Relaxed structures from a DFT study of interstitial H at the extrinsic stacking fault on (111) in SiC (F-43m)

They can include metastable forms and reference structures, such as a clean host or a free molecule. Learned potentials proposed many of the starting structures, and made any amorphous part.

A guest at one site (C120HSi120, charge +1), relaxed in r2SCAN:
241
Lattice="9.2414 -5.3355 0 0 10.671 0 0 0 25.1666" pbc="T T T"
C 4.622 -2.668 1.88
C 7.703 -2.668 1.88
C 0.002 0 1.88
C 3.082 0 1.88
C 6.162 0 1.88
C 1.542 2.668 1.88
C 4.622 2.668 1.88
C 7.702 2.668 1.88
C 0.001 5.336 1.88
C 3.082 5.335 1.88
C 6.162 5.335 1.88
C 1.542 8.003 1.88
Si 6.163 -3.557 2.504
Si 1.542 -0.889 2.505
Si 4.622 -0.889 2.504
Si 7.703 -0.889 2.505
Si 0.002 1.779 2.505
Si 3.082 1.778 2.504
Si 6.163 1.779 2.504
Si 1.542 4.446 2.504
Si 4.622 4.446 2.504
Si 7.703 4.446 2.504
Si 0.002 7.114 2.504
Si 3.082 7.114 2.504
C 6.165 -3.556 4.394
C 1.544 -0.888 4.394
C 4.624 -0.889 4.394
C 7.704 -0.888 4.394
C 0.004 1.78 4.394
C 3.084 1.779 4.394
C 6.164 1.78 4.394
C 1.544 4.447 4.394
C 4.624 4.447 4.394
C 7.705 4.447 4.394
C 0.003 7.115 4.394
C 3.084 7.115 4.394
Si 7.705 -4.445 5.016
Si 3.084 -1.778 5.016
Si 6.165 -1.777 5.016
Si 1.544 0.89 5.016
Si 4.625 0.89 5.016
Si 7.704 0.891 5.016
Si 0.004 3.558 5.016
Si 3.084 3.558 5.015
Si 6.165 3.558 5.016
Si 1.544 6.226 5.016
Si 4.625 6.226 5.016
Si 0.004 8.894 5.016
C 7.707 -4.444 6.908
C 3.086 -1.778 6.908
C 6.166 -1.776 6.908
C 1.546 0.891 6.909
C 4.626 0.891 6.908
C 7.705 0.892 6.908
C 0.005 3.559 6.909
C 3.086 3.559 6.908
C 6.167 3.56 6.908
C 1.545 6.227 6.908
C 4.627 6.228 6.908
C 0.005 8.894 6.908
Si 4.627 -2.666 7.53
Si 7.705 -2.665 7.527
Si 0.005 0.001 7.527
Si 3.087 0 7.526
Si 6.166 0.002 7.529
Si 1.546 2.67 7.524
Si 4.629 2.67 7.525
Si 7.707 2.67 7.53
Si 0.004 5.34 7.526
Si 3.088 5.34 7.525
Si 6.167 5.338 7.529
Si 1.546 8.005 7.529
C 4.628 -2.665 9.423
C 7.706 -2.664 9.422
C 0.007 0.001 9.422
C 3.088 -0.001 9.419
C 6.167 0.003 9.423
C 1.549 2.672 9.425
C 4.632 2.672 9.418
C 7.709 2.671 9.423
C 0.003 5.341 9.419
C 3.09 5.342 9.418
C 6.168 5.339 9.423
C 1.547 8.006 9.423
Si 1.547 -0.888 10.048
Si 7.706 -0.885 10.048
Si 0 1.778 10.031
Si 3.1 1.774 10.024
Si 6.171 1.781 10.048
Si 1.547 4.464 10.024
Si 4.63 4.45 10.046
Si 3.088 7.12 10.048
Si 6.167 -3.555 10.05
Si 4.629 -0.888 10.051
Si 7.707 4.449 10.05
Si 0.006 7.119 10.051
C 6.171 -3.553 11.95
C 1.548 -0.889 11.947
C 7.706 -0.884 11.947
C 0.016 1.787 11.943
C 3.11 1.772 11.934
C 6.171 1.781 11.946
C 1.551 4.474 11.934
C 4.63 4.45 11.945
C 7.71 4.452 11.95
C 3.089 7.12 11.946
C 4.626 -0.885 11.95
C 0.007 7.115 11.95
Si 1.596 2.699 12.387
Si 4.628 -2.665 12.573
Si 7.699 -2.655 12.571
Si 3.085 -0.009 12.575
Si 6.164 0.004 12.574
Si 9.236 0.007 12.575
Si 4.643 2.674 12.565
Si 7.708 2.671 12.573
Si 6.17 5.34 12.574
Si 3.098 5.35 12.565
Si 1.547 8.002 12.574
Si 0.011 10.661 12.571
H 0.728 2.199 13.823
C 7.706 -2.664 14.467
C 0.006 0 14.467
C 3.085 -0.007 14.465
C 6.16 -0.001 14.462
C 9.239 0.006 14.465
C 1.491 2.638 14.502
C 4.611 2.662 14.452
C 7.696 2.669 14.46
C 3.071 5.329 14.452
C 6.162 5.335 14.461
C 1.54 8.002 14.462
C 4.62 7.997 14.46
Si 6.153 -1.78 15.101
Si 4.623 0.882 15.102
Si 7.693 0.896 15.102
Si 9.237 3.549 15.101
Si 3.101 3.568 15.079
Si 6.159 3.559 15.099
Si 1.536 6.229 15.102
Si 4.622 6.221 15.099
Si 7.698 6.222 15.109
Si 3.083 8.88 15.102
Si 9.188 -1.729 15.161
Si 1.557 0.817 15.161
C 6.155 -1.783 16.99
C 9.229 -1.775 17.018
C 1.538 0.875 17.018
C 4.617 0.883 16.989
C 7.696 0.887 16.991
C 3.061 3.545 16.962
C 6.153 3.554 16.986
C 9.235 3.553 16.99
C 1.534 6.223 16.989
C 4.614 6.218 16.986
C 7.698 6.222 16.995
C 3.077 8.888 16.991
Si 7.687 -2.674 17.634
Si 3.086 -0.011 17.636
Si 6.157 -0.005 17.623
Si 9.235 0.009 17.636
Si 1.532 2.662 17.629
Si 4.614 2.66 17.614
Si 7.694 2.665 17.622
Si 3.072 5.332 17.614
Si 6.154 5.331 17.622
Si 9.23 5.325 17.634
Si 1.535 8.001 17.623
Si 4.616 7.997 17.622
C 7.695 -2.671 19.51
C 3.08 -0.006 19.51
C 6.157 -0.004 19.503
C 9.237 0.001 19.51
C 1.536 2.665 19.504
C 4.613 2.666 19.496
C 7.696 2.666 19.503
C 3.075 5.328 19.496
C 6.156 5.332 19.503
C 9.236 5.331 19.51
C 1.536 8 19.503
C 4.617 7.998 19.503
Si 9.236 -3.561 20.139
Si 4.619 -0.895 20.139
Si 7.696 -0.891 20.139
Si 3.078 1.775 20.137
Si 6.156 1.776 20.133
Si 9.237 1.779 20.139
Si 1.536 4.444 20.137
Si 4.616 4.443 20.133
Si 7.695 4.442 20.138
Si 3.076 7.109 20.133
Si 6.155 7.109 20.139
Si 1.537 9.777 20.139
C 9.239 -3.559 22.019
C 4.619 -0.893 22.02
C 7.698 -0.891 22.02
C 3.078 1.776 22.018
C 6.157 1.777 22.016
C 9.238 1.778 22.02
C 1.538 4.444 22.018
C 4.617 4.443 22.016
C 7.698 4.444 22.02
C 3.078 7.11 22.016
C 6.158 7.111 22.02
C 1.538 9.779 22.02
Si 6.159 -1.781 22.65
Si 9.239 -1.78 22.649
Si 1.539 0.887 22.649
Si 4.619 0.887 22.648
Si 7.698 0.888 22.648
Si 3.078 3.555 22.648
Si 6.158 3.555 22.647
Si 9.239 3.555 22.65
Si 1.538 6.223 22.648
Si 4.618 6.222 22.647
Si 7.699 6.222 22.649
Si 3.079 8.889 22.648
C 6.161 -1.78 24.533
C 1.54 0.888 24.533
C 4.62 0.888 24.532
C 7.7 0.888 24.532
C 0 3.556 24.533
C 3.08 3.556 24.532
C 6.16 3.556 24.532
C 1.54 6.224 24.532
C 4.62 6.223 24.532
C 7.701 6.224 24.533
C -0.001 8.892 24.533
C 3.08 8.89 24.532
Si 7.701 -2.669 25.16
Si 0 -0.001 25.16
Si 3.08 -0.002 25.159
Si 6.161 -0.001 25.16
Si 1.54 2.667 25.16
Si 4.62 2.667 25.159
Si 7.701 2.667 25.16
Si 0 5.335 25.159
Si 3.08 5.334 25.159
Si 6.161 5.334 25.159
Si 1.54 8.002 25.16
Si 4.621 8.002 25.16

A guest at one site (C120HSi120, charge +1), relaxed in r2SCAN:
241
Lattice="9.2414 -5.3355 0 0 10.671 0 0 0 25.1666" pbc="T T T"
C 4.621 -2.667 1.877
C 7.702 -2.668 1.877
C 0 0 1.877
C 3.081 0 1.877
C 6.161 0 1.877
C 1.541 2.668 1.877
C 4.621 2.668 1.877
C 7.701 2.667 1.877
C 0.001 5.335 1.877
C 3.081 5.336 1.877
C 6.162 5.336 1.877
C 1.541 8.003 1.877
Si 6.161 -3.557 2.5
Si 1.541 -0.889 2.501
Si 4.62 -0.889 2.5
Si 7.701 -0.889 2.5
Si 0 1.779 2.5
Si 3.081 1.779 2.501
Si 6.161 1.778 2.501
Si 1.541 4.447 2.5
Si 4.621 4.447 2.5
Si 7.701 4.446 2.5
Si 0 7.114 2.5
Si 3.081 7.114 2.501
C 6.16 -3.556 4.39
C 1.54 -0.889 4.392
C 4.619 -0.888 4.391
C 7.7 -0.889 4.39
C 0 1.779 4.391
C 3.08 1.779 4.392
C 6.16 1.779 4.392
C 1.541 4.447 4.391
C 4.621 4.447 4.391
C 7.701 4.446 4.391
C 0 7.114 4.391
C 3.08 7.115 4.392
Si 7.7 -4.446 5.01
Si 3.08 -1.778 5.014
Si 6.159 -1.777 5.01
Si 1.54 0.89 5.012
Si 4.62 0.89 5.014
Si 7.701 0.889 5.013
Si 0 3.558 5.01
Si 3.081 3.558 5.012
Si 6.161 3.557 5.013
Si 1.54 6.226 5.013
Si 4.62 6.226 5.013
Si 0 8.892 5.012
C 7.699 -4.446 6.903
C 3.079 -1.777 6.909
C 6.157 -1.776 6.902
C 9.24 -1.777 6.903
C 1.539 0.89 6.907
C 4.619 0.89 6.909
C 7.7 0.889 6.906
C 3.082 3.559 6.905
C 6.16 3.558 6.907
C 9.24 3.555 6.905
C 1.54 6.226 6.907
C 4.62 6.226 6.906
Si 4.619 -2.667 7.527
Si 7.695 -2.664 7.512
Si 3.079 0.001 7.529
Si 6.16 0.001 7.527
Si 9.24 0.002 7.525
Si 1.542 2.672 7.517
Si 4.621 2.669 7.527
Si 7.7 2.667 7.526
Si 3.081 5.338 7.526
Si 6.159 5.336 7.525
Si 9.239 5.332 7.517
Si 1.54 8.003 7.527
C 4.621 -2.667 9.422
C 7.688 -2.66 9.407
C 3.077 0.002 9.428
C 6.16 0 9.422
C 9.24 0.002 9.421
C 1.537 2.673 9.416
C 4.62 2.669 9.423
C 7.699 2.667 9.42
C 3.081 5.338 9.42
C 6.159 5.336 9.421
C 9.235 5.335 9.416
C 1.538 8.003 9.423
Si 9.221 -3.545 9.969
Si 7.701 -0.886 10.044
Si 3.082 1.784 10.044
Si 6.16 1.776 10.048
Si 9.24 1.779 10.049
Si 4.619 4.448 10.049
Si 7.694 4.442 10.041
Si 1.541 4.455 10.041
Si 3.082 7.116 10.048
Si 6.158 7.113 10.044
Si 1.537 9.778 10.044
Si 4.62 -0.889 10.05
H 0.991 1.203 11.822
C 6.186 -3.562 11.946
C 4.621 -0.889 11.947
C 7.718 -0.908 11.946
C 0.035 1.759 11.902
C 6.161 1.765 11.946
C 4.62 4.445 11.947
C 7.675 4.424 11.942
C 1.547 4.48 11.942
C 0.001 7.115 11.947
C 3.093 7.121 11.946
C 3.073 1.789 11.953
C 1.528 9.783 11.954
Si 4.63 -2.664 12.578
Si 7.689 -2.661 12.601
Si 3.088 -0.004 12.587
Si 6.162 -0.01 12.578
Si 7.694 2.645 12.579
Si 4.632 2.667 12.579
Si 1.613 2.772 12.623
Si 9.187 5.22 12.624
Si 0 5.346 12.581
Si 6.152 5.33 12.581
Si 3.096 5.353 12.579
Si 1.547 7.993 12.579
C 4.628 -2.67 14.46
C 7.716 -2.677 14.461
C 3.084 -0.002 14.463
C 6.166 -0.005 14.46
C 1.543 2.674 14.471
C 4.625 2.665 14.462
C 7.703 2.663 14.462
C 0.003 5.335 14.462
C 3.085 5.336 14.462
C 6.162 5.333 14.462
C 9.237 5.329 14.471
C 1.545 8.001 14.462
Si 6.163 -1.78 15.101
Si 1.547 0.885 15.1
Si 4.626 0.887 15.102
Si 7.703 0.886 15.103
Si 0.003 3.565 15.11
Si 3.096 3.563 15.11
Si 6.164 3.553 15.103
Si 1.545 6.223 15.103
Si 4.624 6.225 15.103
Si 7.696 6.218 15.11
Si 0.002 8.876 15.11
Si 3.085 8.888 15.102
C 7.703 -4.448 16.99
C 3.084 -1.781 16.987
C 6.166 -1.782 16.986
C 1.542 0.888 16.983
C 4.624 0.887 16.987
C 7.704 0.887 16.988
C 0.003 3.556 16.99
C 3.085 3.556 16.991
C 6.164 3.555 16.989
C 1.543 6.223 16.989
C 4.624 6.223 16.988
C 0.003 8.889 16.991
Si 4.624 -2.67 17.619
Si 7.704 -2.67 17.622
Si 0.002 -0.002 17.62
Si 3.084 -0.002 17.618
Si 6.164 -0.002 17.619
Si 1.543 2.666 17.62
Si 4.625 2.665 17.621
Si 7.703 2.665 17.622
Si 0.003 5.336 17.622
Si 3.084 5.335 17.622
Si 6.162 5.333 17.622
Si 1.545 8.001 17.621
C 4.624 -2.669 19.5
C 7.704 -2.669 19.501
C 0.003 -0.001 19.5
C 3.082 -0.001 19.499
C 6.163 -0.002 19.5
C 1.543 2.666 19.5
C 4.623 2.666 19.501
C 7.704 2.666 19.501
C 0.002 5.334 19.501
C 3.083 5.334 19.501
C 6.163 5.334 19.501
C 1.543 8.002 19.501
Si 6.163 -3.558 20.132
Si 1.543 -0.891 20.132
Si 4.623 -0.891 20.131
Si 7.703 -0.89 20.132
Si 0.002 1.777 20.132
Si 3.083 1.777 20.132
Si 6.163 1.777 20.132
Si 1.543 4.445 20.132
Si 4.623 4.445 20.133
Si 7.703 4.445 20.132
Si 0.002 7.113 20.133
Si 3.083 7.113 20.132
C 6.163 -3.558 22.015
C 1.542 -0.89 22.015
C 4.622 -0.89 22.014
C 7.703 -0.89 22.015
C 0.002 1.778 22.015
C 3.082 1.777 22.015
C 6.163 1.777 22.015
C 1.542 4.445 22.015
C 4.622 4.445 22.015
C 7.703 4.445 22.015
C 0.002 7.113 22.015
C 3.082 7.113 22.015
Si 7.703 -4.447 22.644
Si 3.082 -1.779 22.643
Si 6.162 -1.779 22.643
Si 1.542 0.888 22.644
Si 4.622 0.888 22.643
Si 7.703 0.888 22.644
Si 0.002 3.556 22.644
Si 3.082 3.556 22.644
Si 6.163 3.556 22.644
Si 1.542 6.224 22.644
Si 4.622 6.224 22.644
Si 0.002 8.892 22.644
C 7.702 -4.447 24.529
C 3.081 -1.779 24.529
C 6.162 -1.779 24.529
C 1.541 0.889 24.529
C 4.622 0.889 24.529
C 7.702 0.889 24.529
C 0.001 3.557 24.529
C 3.082 3.557 24.529
C 6.162 3.556 24.529
C 1.541 6.224 24.529
C 4.622 6.224 24.529
C 0.001 8.892 24.529
Si 4.622 -2.668 25.155
Si 7.702 -2.668 25.155
Si 0.001 0 25.155
Si 3.081 0 25.155
Si 6.162 0 25.155
Si 1.541 2.667 25.155
Si 4.622 2.667 25.155
Si 7.702 2.667 25.155
Si 0.001 5.335 25.155
Si 3.082 5.335 25.155
Si 6.162 5.335 25.155
Si 1.541 8.003 25.155

A guest at one site (C120HSi120, charge +1), relaxed in r2SCAN:
241
Lattice="9.2414 -5.3355 0 0 10.671 0 0 0 25.1666" pbc="T T T"
Si 7.691 -2.673 0.001
Si 3.081 -0.004 0.005
Si 6.167 -0.008 0
Si 9.237 0 0.001
Si 7.713 2.662 0.001
Si 6.167 5.335 0.001
Si 9.237 5.327 0
Si 1.469 2.644 0.06
Si 4.694 2.644 0.061
C 7.7 -2.674 1.884
C 3.081 -0.006 1.885
C 6.163 -0.007 1.883
C 1.531 2.657 1.911
C 4.631 2.658 1.911
C 7.704 2.661 1.884
C 0.001 5.331 1.882
C 3.081 5.309 1.858
C 6.162 5.331 1.882
C 1.542 7.995 1.878
C 4.62 7.995 1.878
C 0 10.664 1.883
Si 9.229 -3.571 2.531
Si 4.622 -0.897 2.516
Si 7.702 -0.896 2.518
Si 3.081 1.765 2.528
Si 6.174 1.765 2.531
Si 1.535 4.442 2.521
Si 4.628 4.442 2.521
Si 7.702 4.439 2.518
Si 0.002 7.108 2.517
Si 3.081 7.105 2.506
Si 6.16 7.109 2.517
Si 1.54 9.774 2.516
C 9.239 -3.565 4.406
C 4.622 -0.896 4.397
C 7.703 -0.895 4.399
C 3.081 1.772 4.403
C 6.165 1.77 4.406
C 1.542 4.442 4.398
C 4.62 4.442 4.398
C 7.701 4.441 4.399
C 0.002 7.109 4.398
C 3.081 7.103 4.389
C 6.161 7.109 4.398
C 1.541 9.775 4.397
Si 6.162 -1.784 5.03
Si 1.54 0.881 5.033
Si 4.622 0.881 5.033
Si 7.705 0.883 5.034
Si 0 3.552 5.032
Si 3.081 3.552 5.032
Si 6.162 3.552 5.032
Si 1.541 6.22 5.03
Si 4.621 6.22 5.03
Si 7.699 6.218 5.034
Si 0 8.887 5.03
Si 3.081 8.885 5.026
C 6.162 -1.782 6.912
C 1.541 0.884 6.914
C 4.622 0.884 6.914
C 7.703 0.885 6.915
C 0.001 3.553 6.913
C 3.081 3.553 6.913
C 6.161 3.553 6.913
C 1.542 6.221 6.912
C 4.621 6.221 6.912
C 7.701 6.22 6.915
C 0 8.889 6.912
C 3.081 8.887 6.909
Si 7.702 -2.671 7.542
Si 3.081 -0.005 7.541
Si 6.162 -0.004 7.543
Si 1.541 2.664 7.542
Si 4.621 2.664 7.542
Si 7.702 2.664 7.542
Si 0.002 5.332 7.543
Si 3.081 5.332 7.542
Si 6.161 5.332 7.543
Si 1.541 8 7.541
Si 4.621 8 7.541
Si 0 10.667 7.543
C 7.702 -2.669 9.426
C 3.081 -0.003 9.425
C 6.162 -0.002 9.426
C 1.541 2.666 9.426
C 4.621 2.666 9.426
C 7.702 2.666 9.426
C 0.001 5.334 9.426
C 3.081 5.334 9.426
C 6.161 5.334 9.426
C 1.541 8.002 9.425
C 4.621 8.002 9.425
C 0.001 10.669 9.426
Si 6.162 -3.558 10.058
Si 4.622 -0.891 10.058
Si 7.702 -0.891 10.058
Si 0.001 1.777 10.058
Si 3.081 1.777 10.057
Si 6.162 1.777 10.058
Si 1.541 4.445 10.058
Si 4.621 4.445 10.058
Si 7.702 4.445 10.058
Si 0.001 7.113 10.058
Si 3.081 7.113 10.057
Si 1.541 9.78 10.058
C 6.162 -3.556 11.95
C 1.541 -0.889 11.95
C 4.622 -0.889 11.95
C 7.702 -0.889 11.95
C 0.001 1.779 11.95
C 3.081 1.779 11.95
C 6.162 1.779 11.95
C 1.541 4.447 11.95
C 4.621 4.447 11.95
C 7.702 4.447 11.95
C 0.001 7.115 11.95
C 3.081 7.115 11.95
Si 4.621 -2.667 12.572
Si 7.702 -2.667 12.572
Si 0.001 0.001 12.572
Si 3.081 0.001 12.572
Si 6.162 0.001 12.572
Si 1.541 2.668 12.572
Si 4.622 2.668 12.572
Si 7.702 2.669 12.572
Si 0.001 5.337 12.572
Si 3.081 5.337 12.572
Si 6.162 5.337 12.572
Si 1.541 8.004 12.572
C 4.622 -2.665 14.461
C 7.702 -2.665 14.46
C 0.001 0.003 14.46
C 3.081 0.003 14.461
C 6.162 0.003 14.46
C 1.541 2.67 14.461
C 4.622 2.67 14.461
C 7.702 2.671 14.46
C 0.001 5.339 14.46
C 3.081 5.339 14.461
C 6.162 5.339 14.46
C 1.541 8.006 14.461
Si 7.703 -4.443 15.088
Si 3.081 -1.775 15.088
Si 6.162 -1.775 15.088
Si 1.541 0.892 15.088
Si 4.622 0.892 15.088
Si 7.701 0.893 15.088
Si 0.001 3.56 15.087
Si 3.081 3.56 15.087
Si 6.162 3.56 15.087
Si 1.541 6.229 15.088
Si 4.622 6.229 15.088
Si 0.001 8.896 15.088
C 7.704 -4.44 16.984
C 3.081 -1.774 16.985
C 6.162 -1.773 16.985
C 1.541 0.894 16.985
C 4.622 0.894 16.985
C 7.701 0.895 16.984
C 0 3.563 16.984
C 3.081 3.562 16.984
C 6.162 3.563 16.984
C 1.54 6.231 16.984
C 4.622 6.231 16.984
C 0.001 8.898 16.985
Si 4.622 -2.662 17.604
Si 7.702 -2.662 17.604
Si 0.001 0.005 17.605
Si 3.081 0.005 17.602
Si 6.162 0.005 17.605
Si 9.24 0.007 17.6
Si 1.54 2.673 17.599
Si 4.623 2.673 17.599
Si 7.702 2.674 17.604
Si 3.081 5.342 17.599
Si 6.164 5.342 17.6
Si 1.541 8.009 17.604
C 4.622 -2.66 19.498
C 7.703 -2.66 19.497
C 0.001 0.007 19.499
C 3.081 0.005 19.498
C 6.162 0.007 19.499
C 9.237 0.01 19.493
C 1.539 2.675 19.495
C 4.623 2.675 19.495
C 7.702 2.676 19.497
C 3.081 5.344 19.494
C 6.167 5.346 19.493
C 1.541 8.011 19.498
Si 9.239 -3.551 20.119
Si 6.163 -3.547 20.119
Si 1.54 -0.882 20.121
Si 4.623 -0.882 20.121
Si 7.701 -0.883 20.121
Si 3.081 1.782 20.102
Si 6.165 1.785 20.119
Si 1.532 4.459 20.095
Si 4.631 4.459 20.095
Si 7.703 4.453 20.121
Si 0 7.124 20.119
Si 3.081 7.125 20.118
C 9.239 -3.55 22.014
C 6.163 -3.547 22.012
C 1.542 -0.878 22.016
C 4.62 -0.878 22.016
C 7.704 -0.883 22.016
C 3.081 1.799 22.01
C 6.165 1.785 22.013
C 1.524 4.468 22.001
C 4.638 4.468 22.001
C 7.7 4.453 22.016
C -0.001 7.124 22.012
C 3.081 7.125 22.012
Si 3.081 3.622 22.473
Si 7.699 -4.441 22.642
Si 3.081 -1.768 22.642
Si 6.162 -1.771 22.641
Si 9.233 -1.779 22.643
Si 1.527 0.895 22.639
Si 4.635 0.895 22.639
Si 7.705 0.894 22.642
Si 6.171 3.556 22.644
Si 1.537 6.248 22.634
Si 4.625 6.248 22.634
Si 0 8.9 22.641
H 3.083 2.611 23.904
C 3.081 -1.778 24.531
C 6.158 -1.783 24.53
C 9.235 -1.778 24.536
C 1.538 0.894 24.537
C 4.624 0.894 24.537
C 7.703 0.888 24.531
C 6.169 3.558 24.536
C 1.542 6.213 24.522
C 4.621 6.213 24.522
C 7.701 6.223 24.532
C 0.004 8.888 24.53
C 3.081 3.497 24.575
Si 3.081 5.36 25.148
Si 1.544 8.002 25.163
Si 4.619 8.002 25.163

A guest at one site (C120HSi120, charge +1), relaxed in r2SCAN:
241
Lattice="9.2414 -5.3355 0 0 10.671 0 0 0 25.1666" pbc="T T T"
Si 4.631 -2.674 0
Si 7.699 -2.663 0
Si 6.17 0 -0.001
Si 9.24 0.013 0
Si 4.624 2.67 0.005
Si 3.085 5.344 -0.001
Si 1.543 7.999 0
Si 3.137 -0.051 0.06
Si 1.524 2.743 0.06
C 4.627 -2.666 1.884
C 7.705 -2.665 1.882
C 0.022 0.013 1.857
C 3.094 -0.003 1.911
C 6.167 0.003 1.883
C 1.544 2.682 1.911
C 4.625 2.671 1.884
C 7.708 2.673 1.878
C 0.005 5.341 1.884
C 3.086 5.34 1.883
C 6.169 5.339 1.878
C 1.544 8.006 1.882
Si 6.166 -3.555 2.517
Si 1.547 -0.892 2.52
Si 4.639 -0.893 2.531
Si 7.707 -0.885 2.517
Si 0 1.787 2.52
Si 3.092 1.785 2.527
Si 6.168 1.782 2.515
Si 1.546 4.464 2.531
Si 4.627 4.451 2.515
Si 7.709 4.451 2.506
Si 0.004 7.118 2.517
Si 3.086 7.118 2.517
C 6.166 -3.555 4.398
C 1.543 -0.886 4.398
C 4.629 -0.888 4.405
C 7.706 -0.887 4.398
C 0.004 1.78 4.398
C 3.086 1.782 4.403
C 6.167 1.782 4.396
C 1.545 4.453 4.405
C 4.626 4.45 4.396
C 7.71 4.452 4.389
C 0.004 7.118 4.398
C 3.085 7.118 4.398
Si 7.705 -4.444 5.029
Si 3.085 -1.776 5.031
Si 6.168 -1.778 5.034
Si 1.544 0.892 5.031
Si 4.628 0.892 5.033
Si 7.706 0.892 5.03
Si 0.004 3.561 5.031
Si 3.086 3.562 5.033
Si 6.167 3.561 5.025
Si 1.544 6.231 5.034
Si 4.625 6.228 5.03
Si 0.004 8.895 5.029
C 7.704 -4.445 6.912
C 3.083 -1.776 6.913
C 6.165 -1.777 6.914
C 1.543 0.891 6.913
C 4.625 0.892 6.913
C 7.704 0.891 6.912
C 0.003 3.559 6.913
C 3.084 3.56 6.913
C 6.166 3.56 6.909
C 1.543 6.228 6.914
C 4.624 6.227 6.912
C 0.003 8.895 6.912
Si 4.623 -2.666 7.542
Si 7.704 -2.667 7.543
Si 0.003 0.002 7.542
Si 3.084 0.002 7.542
Si 6.164 0.002 7.542
Si 1.543 2.67 7.542
Si 4.625 2.671 7.541
Si 7.704 2.67 7.541
Si 0.003 5.338 7.542
Si 3.083 5.338 7.542
Si 6.164 5.338 7.541
Si 1.543 8.006 7.543
C 4.622 -2.667 9.426
C 7.703 -2.667 9.426
C 0.001 0.001 9.425
C 3.082 0.001 9.426
C 6.162 0.001 9.426
C 1.542 2.669 9.426
C 4.623 2.669 9.425
C 7.702 2.669 9.425
C 0.001 5.337 9.426
C 3.082 5.337 9.426
C 6.162 5.337 9.425
C 1.541 8.005 9.426
Si 6.162 -3.556 10.057
Si 1.541 -0.888 10.058
Si 4.622 -0.888 10.057
Si 7.702 -0.889 10.058
Si 0.001 1.779 10.058
Si 3.082 1.78 10.057
Si 6.162 1.78 10.057
Si 1.541 4.447 10.057
Si 4.622 4.447 10.057
Si 7.702 4.447 10.057
Si 0.001 7.115 10.057
Si 3.081 7.115 10.058
C 6.16 -3.557 11.949
C 1.539 -0.889 11.95
C 4.62 -0.889 11.949
C 7.7 -0.889 11.949
C -0.001 1.778 11.95
C 3.08 1.779 11.949
C 6.16 1.778 11.949
C 9.24 1.778 11.949
C 1.539 4.446 11.949
C 4.62 4.446 11.949
C 7.7 4.446 11.949
C 3.079 7.114 11.949
Si 9.24 -5.336 12.572
Si 4.62 -2.668 12.572
Si 7.7 -2.668 12.572
Si 3.079 0 12.572
Si 6.16 0 12.572
Si 9.24 0 12.572
Si 1.539 2.668 12.572
Si 4.62 2.668 12.572
Si 7.7 2.667 12.572
Si 3.079 5.335 12.572
Si 6.16 5.335 12.572
Si 1.539 8.003 12.572
C 7.698 -2.669 14.46
C 3.078 -0.001 14.46
C 6.158 -0.001 14.46
C 9.238 -0.001 14.46
C 1.538 2.667 14.46
C 4.618 2.667 14.46
C 7.698 2.666 14.46
C 3.078 5.334 14.46
C 6.158 5.334 14.46
C 9.238 5.334 14.46
C 1.537 8.002 14.46
C 4.618 8.002 14.46
Si 6.157 -1.78 15.087
Si 9.238 -1.78 15.087
Si 1.537 0.888 15.087
Si 4.618 0.888 15.088
Si 7.698 0.888 15.088
Si 3.078 3.556 15.088
Si 6.158 3.556 15.088
Si 9.238 3.555 15.087
Si 1.537 6.223 15.087
Si 4.617 6.223 15.088
Si 7.697 6.223 15.087
Si 3.077 8.891 15.087
C 6.155 -1.78 16.984
C 9.236 -1.781 16.984
C 1.535 0.887 16.984
C 4.617 0.887 16.985
C 7.696 0.887 16.985
C 3.076 3.555 16.985
C 6.156 3.555 16.985
C 9.236 3.554 16.984
C 1.535 6.221 16.984
C 4.616 6.222 16.985
C 7.695 6.223 16.984
C 3.075 8.889 16.984
Si 7.694 -2.669 17.599
Si 3.076 -0.003 17.599
Si 6.156 -0.002 17.605
Si 9.236 -0.003 17.604
Si 1.535 2.667 17.599
Si 4.616 2.666 17.602
Si 7.696 2.665 17.604
Si 3.076 5.333 17.605
Si 6.155 5.333 17.604
Si 9.235 5.332 17.598
Si 1.535 7.998 17.599
Si 4.615 8.001 17.604
C 7.689 -2.668 19.493
C 3.075 -0.005 19.495
C 6.155 -0.003 19.499
C 9.234 -0.004 19.497
C 1.533 2.666 19.495
C 4.616 2.665 19.497
C 7.694 2.664 19.498
C 3.074 5.332 19.499
C 6.153 5.332 19.498
C 9.234 5.332 19.494
C 1.533 7.994 19.493
C 4.613 8 19.497
Si 9.226 -3.555 20.094
Si 4.616 -0.895 20.118
Si 7.695 -0.891 20.121
Si 3.077 1.777 20.101
Si 6.155 1.774 20.121
Si 9.233 1.773 20.118
Si 1.533 4.446 20.118
Si 4.613 4.444 20.121
Si 7.691 4.441 20.117
Si 3.075 7.11 20.121
Si 6.151 7.11 20.118
Si 1.533 9.768 20.094
C 9.214 -3.553 22.001
C 4.616 -0.895 22.013
C 7.696 -0.894 22.016
C 3.062 1.768 22.01
C 6.151 1.774 22.016
C 9.233 1.772 22.012
C 1.532 4.446 22.013
C 4.611 4.44 22.016
C 7.692 4.441 22.011
C 3.073 7.113 22.016
C 6.151 7.111 22.012
C 1.529 9.757 22.001
Si 1.484 0.857 22.473
Si 6.158 -1.784 22.642
Si 9.237 -1.77 22.643
Si 4.622 0.875 22.638
Si 7.694 0.885 22.641
Si 9.223 3.542 22.633
Si 3.068 3.566 22.638
Si 6.151 3.552 22.641
Si 1.534 6.225 22.642
Si 4.613 6.222 22.641
Si 7.679 6.217 22.633
Si 3.085 8.886 22.643
H 2.36 1.362 23.904
C 7.712 -4.441 24.522
C 6.162 -1.778 24.531
C 9.237 -1.772 24.536
C 4.617 0.885 24.537
C 7.703 0.895 24.53
C 3.074 3.557 24.537
C 6.16 3.557 24.53
C 1.541 6.227 24.531
C 4.626 6.224 24.53
C 0.01 8.9 24.522
C 3.083 8.886 24.536
C 1.592 0.92 24.574
Si 9.22 5.324 25.147
Si 7.7 2.671 25.163
Si 6.163 5.334 25.163
